Relaxed structures from a DFT study of interstitial C at the Si core of the basal 30° Shockley partial in SiC (P63mc)

They can include metastable forms and reference structures, such as a clean host or a free molecule. Learned potentials proposed many of the starting structures, and made any amorphous part.

The defect in the dipole's cell (C449Si448), relaxed in r2SCAN:
897
Lattice="19.1785 -20.1684 -0.681 18.2296 20.1684 0.7312 0 0 12.3107" pbc="T T T"
Si 11.866 0.265 0.047
Si 17.139 0.311 0.035
Si 20.799 -2.203 0.135
C 15.389 -0.33 0.089
C 17.287 -17.952 0.182
Si 20.844 -17.332 0.19
C 20.893 -15.442 0.245
C 20.885 -5.358 0.24
Si 19.095 -4.731 0.229
C 19.037 -2.837 0.16
C 24.416 -2.804 0.176
Si 15.484 -2.219 0.194
Si 26.2 -2.153 0.2
C 15.566 -15.424 0.282
Si 19.121 -14.806 0.257
C 19.144 -12.912 0.289
C 24.502 -12.931 0.309
Si 15.591 -12.28 0.325
Si 20.927 -12.291 0.288
C 15.593 -10.398 0.325
C 20.93 -10.401 0.299
Si 17.369 -9.769 0.301
Si 22.711 -9.769 0.318
C 17.358 -7.877 0.283
C 22.698 -7.87 0.311
Si 15.579 -7.259 0.299
Si 20.912 -7.248 0.281
C 15.557 -5.375 0.272
C 26.255 -5.345 0.327
Si 13.777 -4.755 0.312
Si 24.459 -4.708 0.268
C 13.736 -2.863 0.276
Si 10.247 -2.319 0.336
C 13.814 -12.89 0.366
C 10.256 -10.391 0.431
C 26.285 -10.411 0.377
Si 12.035 -9.772 0.378
Si 28.068 -9.776 0.441
C 12.03 -7.891 0.358
Si 10.25 -7.286 0.419
Si 26.27 -7.24 0.371
C 10.246 -5.415 0.421
C 28.059 -7.867 0.462
Si 8.476 -4.787 0.495
Si 29.885 -4.727 0.518
C 8.484 -2.909 0.533
C 31.669 -5.354 0.583
C 29.929 -2.832 0.565
Si 4.999 -2.224 0.646
Si 8.668 0.246 0.589
C 3.22 -2.847 0.66
Si 31.761 -2.188 0.672
C 5.078 -0.33 0.744
C 32.029 -0.303 0.781
Si 3.332 0.311 0.771
Si 35.449 0.325 0.821
Si 30.352 0.389 0.805
C 3.432 2.201 0.868
Si 7.053 2.785 0.934
C 8.849 2.113 0.987
C 30.259 2.278 1.012
Si 33.761 2.857 0.951
C 7.092 4.682 0.991
Si 5.306 5.335 0.96
Si 7.112 7.855 1.035
Si 10.698 5.295 1.119
Si 32.034 5.394 1.069
C 10.69 7.21 1.119
Si 28.492 2.884 1.176
C 28.495 4.775 1.188
C 26.714 7.284 1.24
Si 12.472 7.852 1.201
Si 28.489 7.904 1.18
C 12.463 9.753 1.209
Si 24.925 10.395 1.23
C 24.927 12.277 1.224
Si 12.469 12.919 1.238
C 24.997 2.252 1.331
C 12.498 4.683 1.257
C 23.183 4.748 1.331
Si 16.077 5.35 1.328
Si 21.405 5.369 1.348
Si 26.721 5.4 1.255
C 16.052 7.246 1.282
C 21.384 7.262 1.312
Si 17.827 7.876 1.304
Si 23.155 7.891 1.288
C 17.816 9.765 1.29
C 23.149 9.772 1.268
Si 14.247 10.389 1.256
Si 19.595 10.398 1.292
C 14.25 12.29 1.274
C 19.601 12.291 1.297
Si 17.825 12.915 1.303
Si 23.157 12.906 1.269
C 17.85 14.806 1.332
C 23.172 14.789 1.298
Si 16.078 15.44 1.328
Si 21.408 15.429 1.332
Si 25.075 0.357 1.439
C 14.339 2.19 1.424
C 19.702 2.214 1.436
Si 12.524 2.786 1.354
Si 17.915 2.836 1.432
Si 23.222 2.859 1.382
C 17.864 4.726 1.361
C 16.134 17.337 1.386
Si 17.927 17.965 1.406
C 23.327 -0.301 1.509
Si 19.794 0.317 1.541
C 18.023 19.86 1.484
C 18.048 -0.323 1.58
Si 14.448 0.298 1.602
C 19.941 -17.958 1.714
Si 18.179 -17.325 1.734
C 16.384 -2.846 1.733
C 21.71 -2.828 1.693
Si 18.139 -2.211 1.688
Si 23.48 -2.187 1.685
C 12.659 -0.352 1.694
C 18.223 -15.436 1.79
Si 16.456 -14.798 1.823
Si 21.797 -14.816 1.793
C 21.82 -12.918 1.825
Si 18.255 -12.287 1.833
Si 23.607 -12.298 1.846
C 18.259 -10.4 1.838
Si 20.038 -9.769 1.835
C 14.691 -7.878 1.847
C 20.026 -7.874 1.822
Si 18.244 -7.252 1.815
C 18.218 -5.365 1.78
C 23.567 -5.348 1.81
Si 16.434 -4.739 1.793
Si 21.769 -4.723 1.772
C 27.06 -2.872 1.797
Si 12.823 -2.234 1.807
C 16.475 -12.906 1.855
Si 12.928 -12.268 1.917
C 12.927 -10.393 1.909
C 23.606 -10.403 1.864
Si 14.702 -9.767 1.867
Si 25.389 -9.77 1.907
C 25.379 -7.862 1.911
Si 12.91 -7.265 1.884
Si 23.589 -7.241 1.853
C 12.89 -5.379 1.867
Si 11.11 -4.759 1.944
Si 27.12 -4.739 1.89
C 11.063 -2.833 1.95
Si 9.363 -9.776 1.978
C 9.36 -7.901 1.963
Si 7.587 -7.279 2.023
Si 28.955 -7.236 2.021
C 7.595 -5.403 2.044
C 28.948 -5.333 2.028
Si 28.85 -2.342 2.01
Si 5.836 -4.753 2.102
Si 32.574 -4.717 2.147
Si 7.664 -2.261 2.114
C 5.876 -2.859 2.159
C 32.632 -2.815 2.21
Si 2.35 -2.21 2.209
C 7.829 -0.37 2.192
Si 34.438 -2.195 2.253
C 2.428 -0.315 2.288
Si 0.679 0.32 2.309
Si 6.029 0.285 2.273
C 28.543 -0.612 2.378
C 34.564 -0.3 2.356
C 29.688 0.094 2.446
Si 32.823 0.344 2.382
C 6.13 2.172 2.44
Si 4.349 2.818 2.424
C 32.874 2.235 2.491
C 4.398 4.711 2.483
Si 9.782 2.726 2.617
Si 31.132 2.906 2.565
C 9.793 4.644 2.622
C 31.146 4.782 2.615
Si 8.002 5.307 2.555
C 8.008 7.218 2.579
Si 9.792 7.846 2.647
C 27.6 2.305 2.743
Si 29.379 5.421 2.697
C 29.38 7.298 2.707
C 9.784 9.751 2.672
Si 11.566 10.39 2.738
Si 25.843 2.911 2.844
C 25.828 4.784 2.815
Si 13.395 5.329 2.798
C 13.374 7.231 2.757
C 24.044 7.276 2.826
Si 15.153 7.866 2.808
Si 20.494 7.882 2.848
Si 25.819 7.898 2.782
C 15.142 9.76 2.802
C 20.485 9.768 2.83
C 25.815 9.773 2.761
Si 16.923 10.395 2.826
Si 22.261 10.399 2.811
C 11.563 12.298 2.761
C 16.928 12.293 2.837
C 22.265 12.287 2.81
Si 15.148 12.918 2.823
Si 20.493 12.913 2.836
C 11.607 2.135 2.896
C 22.356 2.224 2.943
C 15.19 4.714 2.868
C 20.527 4.733 2.899
Si 18.745 5.359 2.893
Si 24.054 5.391 2.854
C 18.721 7.254 2.851
C 15.172 14.812 2.851
C 20.514 14.8 2.865
Si 18.747 15.436 2.881
C 18.796 17.33 2.937
C 25.785 -0.314 3.019
C 17.034 2.206 2.98
Si 15.237 2.824 2.952
Si 20.575 2.844 2.961
C 15.397 -0.334 3.133
C 20.69 -0.316 3.098
Si 17.142 0.31 3.093
Si 22.439 0.327 3.051
C 19.037 -2.836 3.241
Si 20.801 -2.204 3.216
Si 27.396 0.491 3.214
C 17.286 -17.951 3.266
Si 20.845 -17.332 3.265
C 20.894 -15.442 3.322
Si 19.121 -14.806 3.334
C 15.557 -5.375 3.346
C 20.885 -5.359 3.32
Si 19.095 -4.73 3.308
C 13.737 -2.867 3.333
C 24.385 -2.824 3.271
Si 15.484 -2.222 3.259
Si 26.156 -2.165 3.271
Si 11.79 0.254 3.295
C 15.563 -15.423 3.365
C 13.812 -12.888 3.447
C 19.144 -12.911 3.366
C 24.5 -12.927 3.387
Si 15.59 -12.279 3.402
Si 20.928 -12.29 3.365
C 15.593 -10.397 3.4
C 20.93 -10.4 3.377
Si 17.369 -9.768 3.378
Si 22.712 -9.768 3.397
C 12.03 -7.891 3.435
C 17.359 -7.877 3.359
C 22.699 -7.868 3.391
Si 15.579 -7.259 3.376
Si 20.912 -7.248 3.359
C 26.25 -5.337 3.443
Si 13.778 -4.757 3.384
Si 24.446 -4.714 3.357
C 10.256 -10.39 3.509
C 26.285 -10.41 3.457
Si 12.036 -9.772 3.454
Si 28.067 -9.774 3.522
C 28.058 -7.863 3.545
Si 10.25 -7.287 3.487
Si 26.269 -7.234 3.47
C 10.244 -5.417 3.492
Si 8.473 -4.793 3.583
Si 29.875 -4.698 3.599
C 8.472 -2.919 3.644
C 29.89 -2.794 3.606
Si 10.226 -2.318 3.596
C 31.659 -5.346 3.658
C 3.221 -2.846 3.731
Si 5.001 -2.224 3.715
Si 31.717 -2.166 3.733
C 5.088 -0.329 3.787
Si 3.337 0.311 3.828
Si 8.595 0.261 3.838
C 31.923 -0.266 3.92
Si 35.444 0.327 3.911
C 3.435 2.201 3.942
Si 7.04 2.801 4.019
Si 33.759 2.858 4.041
Si 5.303 5.341 4.038
Si 30.263 0.558 4.097
C 8.814 2.137 4.083
C 7.085 4.693 4.071
Si 7.111 7.856 4.113
C 10.218 -0.508 4.158
C 30.266 2.391 4.164
Si 28.491 2.98 4.245
Si 10.7 5.296 4.193
Si 32.032 5.397 4.156
C 10.69 7.21 4.195
C 12.503 4.688 4.328
C 28.492 4.833 4.255
Si 26.711 5.42 4.331
C 26.709 7.296 4.317
Si 12.472 7.852 4.279
Si 28.489 7.906 4.257
C 12.462 9.753 4.288
C 23.149 9.773 4.345
Si 14.245 10.392 4.334
Si 24.926 10.396 4.307
C 24.927 12.278 4.3
Si 12.464 12.926 4.314
Si 23.157 12.906 4.344
C 24.99 2.244 4.419
Si 12.537 2.796 4.425
C 17.863 4.724 4.439
C 23.182 4.749 4.41
Si 16.075 5.348 4.406
Si 21.404 5.37 4.426
C 16.051 7.246 4.36
C 21.384 7.262 4.39
Si 17.827 7.876 4.382
Si 23.155 7.892 4.366
C 17.816 9.766 4.368
Si 19.595 10.398 4.369
C 14.247 12.294 4.351
C 19.6 12.292 4.375
Si 17.824 12.916 4.381
C 17.849 14.806 4.41
C 23.172 14.789 4.371
Si 16.077 15.442 4.406
Si 21.409 15.429 4.407
C 14.355 2.191 4.496
C 19.699 2.213 4.515
Si 17.912 2.834 4.51
Si 23.217 2.86 4.465
C 16.132 17.337 4.466
Si 17.925 17.965 4.487
C 23.292 -0.307 4.638
Si 19.787 0.317 4.622
Si 25.011 0.34 4.564
C 18.019 19.86 4.57
C 18.032 -0.321 4.659
Si 14.533 0.298 4.664
C 19.946 -17.958 4.792
Si 18.183 -17.324 4.812
C 16.374 -2.843 4.812
C 21.705 -2.831 4.779
Si 18.133 -2.21 4.767
Si 23.471 -2.192 4.776
C 12.844 -0.367 4.751
C 18.226 -15.434 4.868
Si 16.458 -14.795 4.903
Si 21.795 -14.811 4.871
C 16.475 -12.903 4.934
C 21.819 -12.915 4.902
Si 18.256 -12.285 4.911
Si 23.607 -12.298 4.924
C 18.259 -10.398 4.916
C 23.606 -10.403 4.943
Si 14.707 -9.772 4.945
Si 20.037 -9.768 4.913
C 14.702 -7.89 4.925
C 20.025 -7.873 4.9
Si 18.242 -7.252 4.893
Si 23.588 -7.24 4.937
C 12.923 -5.418 4.945
C 18.214 -5.364 4.858
C 23.563 -5.347 4.899
Si 16.429 -4.737 4.871
Si 21.766 -4.725 4.855
C 27.178 -2.718 4.883
Si 12.869 -2.261 4.881
Si 12.928 -12.266 4.999
C 12.928 -10.39 4.987
Si 25.389 -9.77 4.988
C 9.363 -7.892 5.042
C 25.377 -7.863 4.997
Si 12.927 -7.284 4.962
Si 11.15 -4.838 5.018
Si 27.174 -4.659 4.971
C 11.164 -3.01 5.019
Si 9.364 -9.771 5.056
Si 7.586 -7.28 5.102
Si 28.957 -7.224 5.099
C 7.587 -5.408 5.124
C 28.962 -5.316 5.111
Si 5.827 -4.759 5.181
Si 32.569 -4.713 5.219
C 5.843 -2.872 5.239
Si 7.601 -2.253 5.196
Si 29.032 -2.122 5.155
C 32.613 -2.813 5.273
Si 2.358 -2.21 5.286
Si 34.425 -2.195 5.326
C 7.617 -0.36 5.292
C 2.449 -0.314 5.363
C 34.544 -0.299 5.438
Si 0.69 0.319 5.386
Si 5.933 0.301 5.364
C 29.282 -0.237 5.503
Si 32.799 0.346 5.486
Si 27.602 0.552 5.492
C 6.106 2.187 5.52
Si 4.34 2.831 5.504
C 32.87 2.24 5.583
C 4.393 4.719 5.561
Si 8.005 5.308 5.632
Si 9.801 2.739 5.684
Si 31.135 2.937 5.69
C 9.798 4.651 5.699
C 31.149 4.803 5.719
C 8.009 7.219 5.658
Si 9.793 7.847 5.725
C 27.621 2.373 5.809
Si 29.378 5.429 5.787
C 13.373 7.229 5.835
C 29.379 7.303 5.789
C 9.785 9.752 5.75
C 25.816 9.777 5.84
Si 11.566 10.393 5.816
C 11.563 12.303 5.839
C 10.244 -0.517 5.897
Si 25.847 2.917 5.924
C 15.189 4.713 5.948
C 25.828 4.79 5.89
Si 13.393 5.326 5.879
Si 24.054 5.394 5.932
C 18.72 7.255 5.928
C 24.044 7.28 5.904
Si 15.152 7.866 5.886
Si 20.493 7.883 5.926
Si 25.818 7.903 5.862
C 15.141 9.76 5.88
C 20.485 9.769 5.907
Si 16.922 10.395 5.903
Si 22.262 10.4 5.888
C 16.926 12.293 5.915
C 22.267 12.289 5.888
Si 15.146 12.919 5.9
Si 20.494 12.914 5.914
C 15.169 14.813 5.927
C 20.516 14.801 5.942
C 11.637 2.154 5.955
C 22.348 2.227 6.024
Si 15.234 2.823 6.033
Si 20.571 2.846 6.04
C 20.526 4.735 5.977
Si 18.744 5.36 5.97
Si 18.749 15.436 5.958
C 18.801 17.331 6.013
C 26.025 -0.259 6.11
Si 22.418 0.33 6.148
C 17.032 2.206 6.062
C 15.389 -0.33 6.245
C 20.677 -0.315 6.183
Si 11.867 0.265 6.202
Si 17.139 0.311 6.191
C 17.29 -17.95 6.342
Si 20.846 -17.331 6.344
C 19.035 -2.837 6.319
C 24.427 -2.796 6.342
Si 20.797 -2.203 6.296
C 15.568 -15.419 6.444
C 20.895 -15.441 6.4
Si 19.123 -14.804 6.411
C 19.145 -12.91 6.444
Si 20.928 -12.29 6.443
C 17.359 -7.876 6.439
Si 20.911 -7.247 6.438
C 15.556 -5.374 6.427
C 20.883 -5.358 6.4
Si 19.094 -4.73 6.386
Si 24.464 -4.697 6.43
C 13.736 -2.862 6.431
Si 15.484 -2.219 6.35
Si 26.216 -2.128 6.362
C 13.816 -12.881 6.53
C 24.503 -12.93 6.465
Si 15.593 -12.275 6.483
C 15.594 -10.394 6.481
C 20.93 -10.4 6.455
C 26.287 -10.409 6.534
Si 12.035 -9.77 6.534
Si 17.37 -9.767 6.457
Si 22.711 -9.768 6.475
C 12.03 -7.89 6.513
C 22.697 -7.869 6.47
Si 15.579 -7.258 6.454
Si 26.277 -7.216 6.539
C 26.27 -5.304 6.505
Si 13.776 -4.755 6.467
Si 10.247 -2.319 6.491
C 10.256 -10.388 6.587
Si 28.068 -9.77 6.598
C 28.061 -7.857 6.621
Si 10.25 -7.286 6.574
C 10.246 -5.414 6.577
Si 8.476 -4.787 6.65
C 31.662 -5.342 6.736
Si 29.881 -4.686 6.679
C 8.484 -2.909 6.688
C 29.919 -2.779 6.725
Si 8.668 0.246 6.744
C 3.221 -2.847 6.814
Si 5 -2.224 6.801
Si 31.74 -2.177 6.826
C 5.081 -0.33 6.899
Si 3.335 0.311 6.925
C 31.87 -0.281 6.997
Si 35.445 0.327 6.983
C 3.434 2.202 7.023
Si 30.114 0.375 7.079
C 8.85 2.113 7.142
Si 7.054 2.785 7.089
Si 33.764 2.861 7.119
C 7.093 4.682 7.147
Si 5.307 5.336 7.115
C 30.222 2.264 7.199
Si 32.037 5.406 7.242
Si 7.113 7.856 7.191
Si 28.482 2.934 7.33
C 28.492 4.807 7.338
Si 10.699 5.295 7.274
C 10.69 7.21 7.274
Si 28.488 7.909 7.336
C 12.497 4.684 7.412
Si 26.715 5.414 7.409
C 16.051 7.247 7.437
C 26.711 7.294 7.395
Si 12.472 7.853 7.357
Si 23.154 7.894 7.444
C 12.462 9.755 7.364
C 17.816 9.766 7.445
C 23.149 9.773 7.423
Si 14.245 10.392 7.411
Si 19.595 10.398 7.447
Si 24.925 10.397 7.386
C 14.247 12.295 7.429
C 24.927 12.278 7.38
Si 12.465 12.929 7.392
Si 23.157 12.906 7.424
C 24.995 2.257 7.489
Si 12.523 2.786 7.509
Si 23.22 2.863 7.539
C 17.864 4.726 7.517
C 23.182 4.751 7.487
Si 16.076 5.35 7.483
Si 21.404 5.371 7.504
C 21.383 7.263 7.468
Si 17.827 7.876 7.459
C 19.601 12.291 7.452
Si 17.824 12.915 7.458
C 17.849 14.805 7.486
C 23.172 14.789 7.453
Si 16.077 15.44 7.481
Si 21.409 15.429 7.487
C 16.13 17.336 7.536
Si 25.096 0.363 7.61
C 14.338 2.19 7.579
C 19.7 2.215 7.594
Si 17.914 2.837 7.588
Si 17.925 17.965 7.56
C 18.02 19.86 7.64
C 18.046 -0.322 7.738
C 23.346 -0.293 7.684
Si 19.79 0.319 7.703
Si 18.138 -2.211 7.845
Si 23.49 -2.18 7.845
C 12.659 -0.352 7.85
Si 14.447 0.298 7.757
C 19.946 -17.957 7.868
Si 18.186 -17.322 7.887
C 18.228 -15.433 7.945
Si 21.799 -14.815 7.948
C 18.216 -5.365 7.937
Si 16.433 -4.738 7.949
Si 21.772 -4.72 7.929
C 16.383 -2.846 7.89
C 21.718 -2.824 7.851
Si 16.462 -14.793 7.979
C 16.478 -12.903 8.011
C 21.821 -12.917 7.98
Si 18.257 -12.285 7.989
Si 23.608 -12.297 8.001
C 18.26 -10.398 7.994
C 23.608 -10.401 8.019
Si 14.702 -9.765 8.023
Si 20.038 -9.768 7.991
C 14.691 -7.877 8.003
C 20.024 -7.874 7.978
Si 12.91 -7.264 8.04
Si 18.243 -7.252 7.971
Si 23.59 -7.236 8.01
C 12.889 -5.378 8.023
C 23.571 -5.341 7.969
C 27.187 -2.732 7.97
Si 12.823 -2.234 7.963
Si 12.928 -12.263 8.076
C 12.927 -10.389 8.066
Si 9.363 -9.776 8.135
Si 25.391 -9.765 8.062
C 9.36 -7.9 8.12
C 25.381 -7.853 8.067
Si 11.109 -4.758 8.099
Si 27.178 -4.66 8.05
C 11.063 -2.833 8.105
Si 7.587 -7.279 8.178
Si 28.959 -7.224 8.176
C 7.595 -5.403 8.2
C 28.966 -5.317 8.188
Si 5.836 -4.753 8.258
Si 32.578 -4.719 8.297
C 5.876 -2.859 8.315
Si 7.664 -2.261 8.27
Si 29.017 -2.141 8.271
C 7.83 -0.37 8.347
C 32.636 -2.823 8.355
Si 2.351 -2.21 8.363
Si 34.437 -2.197 8.402
C 2.433 -0.315 8.44
Si 6.03 0.285 8.428
C 34.546 -0.301 8.502
Si 0.686 0.32 8.459
Si 32.794 0.341 8.53
C 29.167 -0.254 8.583
C 6.13 2.172 8.595
C 32.867 2.232 8.646
Si 4.351 2.818 8.579
C 4.399 4.711 8.638
Si 31.115 2.879 8.725
Si 8.003 5.306 8.71
C 8.009 7.218 8.735
Si 9.782 2.725 8.772
C 9.793 4.644 8.777
C 31.14 4.766 8.777
Si 9.792 7.848 8.802
C 9.785 9.753 8.827
C 27.596 2.366 8.88
Si 29.38 5.424 8.855
C 13.375 7.231 8.911
C 29.382 7.3 8.864
Si 25.818 7.9 8.939
C 25.815 9.774 8.918
Si 11.567 10.393 8.893
C 11.564 12.302 8.916
Si 25.84 2.922 8.997
C 15.19 4.714 9.023
C 25.825 4.793 8.968
Si 13.395 5.329 8.953
Si 18.745 5.36 9.049
Si 24.053 5.396 9.01
C 18.721 7.254 9.006
C 24.043 7.28 8.982
Si 15.153 7.867 8.963
Si 20.494 7.882 9.004
C 15.142 9.76 8.957
C 20.485 9.769 8.985
Si 16.923 10.395 8.981
Si 22.261 10.399 8.967
C 16.929 12.292 8.992
C 22.266 12.288 8.966
Si 15.149 12.917 8.977
Si 20.493 12.913 8.992
C 15.175 14.809 9.005
C 20.515 14.8 9.02
Si 18.748 15.435 9.034
C 11.607 2.135 9.051
C 17.033 2.206 9.135
C 22.356 2.227 9.1
Si 15.236 2.824 9.107
Si 20.575 2.845 9.117
C 20.528 4.734 9.055
C 18.797 17.329 9.089
C 25.946 -0.287 9.15
Si 17.139 0.31 9.249
Si 22.447 0.331 9.209
Si 27.594 0.545 9.247
C 15.395 -0.334 9.289
C 20.696 -0.313 9.255
C 17.291 -17.95 9.413
Si 20.847 -17.332 9.42
C 19.039 -2.834 9.396
C 24.421 -2.806 9.419
Si 15.483 -2.222 9.415
Si 20.803 -2.201 9.37
Si 26.2 -2.143 9.432
C 15.567 -15.421 9.515
C 20.896 -15.442 9.477
Si 19.124 -14.805 9.489
C 19.145 -12.911 9.522
C 24.501 -12.927 9.542
Si 20.929 -12.29 9.521
C 20.931 -10.4 9.532
Si 17.369 -9.769 9.534
C 17.358 -7.878 9.515
C 22.698 -7.868 9.544
Si 15.579 -7.259 9.532
Si 20.912 -7.247 9.514
C 15.557 -5.375 9.502
C 20.885 -5.357 9.474
Si 13.777 -4.757 9.54
Si 19.095 -4.729 9.463
Si 24.462 -4.702 9.507
C 13.736 -2.867 9.488
Si 11.79 0.254 9.45
C 13.813 -12.89 9.601
Si 15.591 -12.279 9.557
C 15.593 -10.397 9.556
C 26.286 -10.411 9.609
Si 12.035 -9.771 9.611
Si 22.711 -9.768 9.551
C 12.03 -7.89 9.591
Si 10.25 -7.287 9.643
Si 26.277 -7.219 9.615
C 10.244 -5.417 9.647
C 26.27 -5.306 9.581
C 10.256 -10.392 9.666
Si 28.068 -9.773 9.674
C 28.061 -7.86 9.696
Si 8.473 -4.793 9.739
C 31.668 -5.349 9.813
Si 29.889 -4.699 9.755
C 8.472 -2.919 9.799
C 29.939 -2.798 9.804
Si 10.226 -2.318 9.752
C 3.221 -2.846 9.886
Si 5.001 -2.224 9.87
Si 31.759 -2.188 9.899
C 5.089 -0.329 9.942
C 31.907 -0.291 10.045
Si 3.338 0.31 9.982
Si 8.595 0.261 9.994
Si 35.458 0.326 10.046
Si 30.167 0.352 10.127
C 3.436 2.2 10.098
C 8.814 2.136 10.238
Si 7.039 2.8 10.174
Si 33.765 2.86 10.183
C 7.085 4.692 10.226
Si 5.303 5.34 10.193
C 10.217 -0.509 10.314
C 30.221 2.252 10.26
Si 10.7 5.295 10.348
Si 32.032 5.392 10.303
C 10.691 7.21 10.35
Si 7.112 7.855 10.267
Si 28.49 2.964 10.395
C 28.498 4.822 10.411
Si 12.472 7.852 10.434
Si 28.49 7.902 10.415
C 12.463 9.753 10.442
C 12.503 4.688 10.483
Si 26.715 5.414 10.487
C 16.051 7.245 10.515
C 21.385 7.262 10.546
C 26.711 7.292 10.473
Si 17.827 7.875 10.537
Si 23.155 7.892 10.523
C 17.816 9.765 10.523
C 23.149 9.773 10.502
Si 14.246 10.39 10.489
Si 19.595 10.397 10.525
Si 24.926 10.396 10.464
C 14.25 12.292 10.507
C 19.601 12.291 10.53
C 24.927 12.278 10.456
Si 12.468 12.923 10.47
Si 17.825 12.914 10.536
Si 23.157 12.906 10.5
C 23.172 14.789 10.526
C 25.001 2.244 10.569
Si 12.536 2.796 10.58
Si 23.224 2.859 10.619
C 17.863 4.725 10.595
C 23.185 4.748 10.565
Si 16.075 5.348 10.561
Si 21.406 5.369 10.582
C 17.851 14.804 10.564
Si 16.08 15.438 10.559
Si 21.409 15.429 10.562
C 16.136 17.334 10.615
Si 17.929 17.964 10.637
Si 25.074 0.342 10.698
C 14.355 2.192 10.652
C 19.699 2.214 10.67
Si 17.912 2.835 10.665
C 18.029 19.859 10.713
C 18.031 -0.321 10.813
C 23.337 -0.303 10.772
Si 14.532 0.298 10.82
Si 19.787 0.318 10.775
C 19.946 -17.959 10.946
C 21.714 -2.827 10.927
Si 18.133 -2.21 10.921
Si 23.483 -2.19 10.922
C 12.844 -0.367 10.907
Si 18.184 -17.325 10.964
C 18.226 -15.435 11.022
Si 21.795 -14.812 11.027
Si 18.241 -7.252 11.048
C 18.214 -5.364 11.013
C 23.567 -5.346 11.043
Si 16.429 -4.737 11.027
Si 21.77 -4.723 11.005
C 16.374 -2.842 10.967
C 27.2 -2.726 11.046
Si 12.869 -2.261 11.037
Si 16.459 -14.796 11.055
C 16.476 -12.905 11.088
C 21.819 -12.916 11.058
Si 18.256 -12.286 11.066
Si 23.606 -12.299 11.08
C 12.927 -10.393 11.142
C 18.259 -10.399 11.071
C 23.606 -10.404 11.097
Si 14.706 -9.773 11.101
Si 20.037 -9.769 11.068
Si 25.389 -9.772 11.137
C 14.702 -7.891 11.08
C 20.024 -7.873 11.055
C 25.377 -7.867 11.137
Si 12.927 -7.285 11.118
Si 23.589 -7.24 11.086
C 12.923 -5.418 11.1
Si 27.181 -4.669 11.127
Si 12.926 -12.27 11.151
Si 9.364 -9.773 11.212
C 9.362 -7.893 11.197
Si 11.15 -4.838 11.173
C 11.163 -3.01 11.175
Si 7.586 -7.281 11.257
Si 28.958 -7.234 11.252
C 7.587 -5.408 11.28
C 28.966 -5.33 11.26
Si 5.826 -4.759 11.336
Si 29.057 -2.16 11.346
Si 32.579 -4.724 11.375
C 5.843 -2.872 11.394
C 32.635 -2.828 11.437
Si 7.601 -2.253 11.352
Si 2.358 -2.21 11.441
C 7.616 -0.36 11.448
Si 34.442 -2.199 11.479
C 2.45 -0.315 11.518
Si 0.691 0.318 11.538
Si 5.932 0.301 11.52
C 34.582 -0.304 11.562
Si 32.849 0.339 11.575
Si 27.662 0.521 11.623
C 29.334 -0.29 11.692
C 6.105 2.186 11.676
C 32.876 2.232 11.711
Si 4.339 2.83 11.66
C 4.392 4.718 11.716
Si 9.801 2.739 11.84
Si 31.126 2.893 11.781
C 31.144 4.772 11.845
Si 8.004 5.307 11.787
C 8.008 7.218 11.812
C 9.798 4.651 11.854
Si 29.377 5.41 11.942
C 29.38 7.29 11.947
Si 9.793 7.846 11.88
C 9.786 9.751 11.904
C 27.631 2.347 11.96
C 25.834 4.779 12.045
Si 13.393 5.326 12.034
C 13.373 7.229 11.99
Si 15.153 7.865 12.041
Si 25.821 7.898 12.018
C 15.142 9.759 12.035
C 25.816 9.774 11.996
Si 11.567 10.39 11.971
Si 22.262 10.4 12.044
C 11.565 12.298 11.994
C 22.267 12.289 12.043
C 10.243 -0.517 12.053
C 11.637 2.154 12.111
Si 25.859 2.903 12.077
C 15.189 4.713 12.104
C 20.527 4.734 12.132
Si 18.745 5.36 12.125
Si 24.059 5.389 12.088
C 18.721 7.254 12.083
C 24.046 7.276 12.06
Si 20.494 7.882 12.081
C 20.485 9.769 12.063
Si 16.924 10.394 12.059
C 16.929 12.291 12.07
Si 15.15 12.915 12.055
Si 20.494 12.913 12.069
C 15.176 14.808 12.083
C 20.517 14.801 12.098
Si 18.749 15.436 12.113
C 17.032 2.206 12.217
C 22.353 2.224 12.175
Si 15.233 2.823 12.188
Si 20.574 2.845 12.193
C 18.801 17.331 12.168
C 20.683 -0.316 12.326
C 26.056 -0.267 12.257
Si 22.428 0.328 12.284
